Relaxed crystal structures

CuBr (F-43m), relaxed in HSE06:
{"group": "F-43m", "cell": {"a": 5.735}, "sites": [["Cu", "4a", 0, 0, 0], ["Br", "4c", 0.25, 0.25, 0.25]]}
